Relaxed point defects in BeLi2O2 (Ibam)

Each is one defect in a periodic cell, named by the atoms that it adds and removes. Nearby atoms may have rearranged, and its site needn't be the most stable one. Unless it was free, the lattice is the bulk crystal's, which may come from another functional.

One O vacancy (Be26Li52O51), relaxed in r2SCAN:
129
Lattice="9.1839 0 -4.424 6.8879 3.8152 6.636 13.7758 0 22.1201" pbc="T T T"
Li 11.482 1.464 -1.099
O 5.434 0.913 -0.001
O 10.023 0.902 0.004
Li 6.892 1.468 1.102
Li 11.48 1.47 1.112
Li 13.778 2.352 1.104
O 3.759 0.91 2.212
O 8.347 0.908 2.212
O 12.943 0.914 2.215
O 15.248 2.937 2.213
Be 4.592 0.003 3.321
Be 9.185 0.006 3.321
Be 13.777 0.001 3.319
Li 6.88 1.457 3.31
Li 11.484 1.475 3.323
Li 9.184 2.338 3.323
Li 13.783 2.35 3.325
Be 16.085 3.805 3.327
O 5.427 0.911 4.428
O 10.022 0.915 4.424
O 14.614 0.906 4.424
O 7.705 2.882 4.403
O 12.326 2.912 4.421
Be 4.59 0.003 5.531
Be 9.186 0.014 5.532
Li 6.896 1.461 5.525
Li 11.478 1.468 5.534
Li 16.065 1.458 5.54
Li 13.775 2.344 5.536
Li 9.168 2.394 5.544
Be 11.49 3.813 5.532
Be 16.071 3.806 5.539
O 8.345 0.909 6.638
O 12.943 0.902 6.638
O 10.675 2.893 6.638
O 15.228 2.908 6.646
Be 9.186 0.01 7.743
Li 11.479 1.466 7.742
Li 16.075 1.467 7.748
Li 13.774 2.343 7.746
Li 18.365 2.35 7.742
Li 9.17 2.391 7.733
Be 11.49 3.813 7.742
Be 16.07 3.814 7.748
Li 6.898 1.461 7.75
O 10.022 0.912 8.851
O 14.616 0.904 8.852
O 7.705 2.882 8.87
O 12.324 2.913 8.855
O 16.91 2.909 8.852
Be 9.186 0 9.954
Be 13.768 0.003 9.954
Li 11.478 1.476 9.954
Li 16.071 1.48 9.958
Li 9.18 2.336 9.955
Li 13.778 2.349 9.956
Li 18.37 2.349 9.955
O 8.347 0.905 11.063
O 12.932 0.912 11.06
O 17.529 0.914 11.061
O 10.638 2.913 11.061
O 15.234 2.915 11.062
O 19.829 2.907 11.06
Be 9.186 0.002 12.165
Be 13.769 0.005 12.164
Be 18.362 0.004 12.167
Li 11.476 1.472 12.166
Li 16.073 1.488 12.167
Li 13.775 2.351 12.165
Li 18.371 2.352 12.167
Be 20.666 3.812 12.166
O 10.022 0.907 13.274
O 14.617 0.908 13.267
O 19.207 0.908 13.272
O 12.317 2.91 13.271
O 16.914 2.916 13.272
O 21.508 2.905 13.272
Be 9.177 0.004 14.378
Be 13.781 0 14.374
Be 18.369 0.004 14.38
Li 11.482 1.469 14.377
Li 16.076 1.472 14.376
Li 20.664 1.468 14.378
Li 13.78 2.349 14.374
Li 18.37 2.351 14.378
Be 20.669 3.812 14.378
O 12.943 0.907 15.479
O 17.533 0.91 15.485
O 22.13 0.905 15.485
O 15.237 2.91 15.483
O 19.829 2.907 15.483
Be 18.368 0.002 16.591
Li 11.482 1.464 16.589
Li 16.074 1.47 16.586
Li 20.673 1.46 16.595
Li 13.777 2.345 16.582
Li 18.37 2.347 16.59
Li 22.919 2.393 16.553
O 14.618 0.9 17.692
O 19.207 0.909 17.695
O 16.911 2.907 17.697
O 21.492 2.916 17.695
Be 18.372 0.002 18.802
Li 16.077 1.463 18.796
Li 20.674 1.458 18.794
Li 13.789 2.334 18.786
Li 18.373 2.347 18.8
Li 22.918 2.396 18.84
O 17.536 0.909 19.909
O 22.132 0.906 19.906
O 15.232 2.913 19.905
O 19.829 2.909 19.907
O 24.415 2.915 19.913
Li 16.085 1.484 20.995
Li 20.665 1.469 21.01
Li 18.372 2.348 21.013
Li 22.972 2.334 21.03
O 16.901 2.904 22.12
O 21.506 2.907 22.116
O 26.094 2.909 22.121
Li 16.084 1.485 23.246
Li 18.37 2.344 23.223
Li 22.958 2.349 23.235
Be 20.665 3.814 23.22
O 19.822 2.91 24.322
O 24.419 2.91 24.334
Li 18.369 2.351 25.435
Be 20.664 3.805 25.43
Be 20.676 3.804 27.642
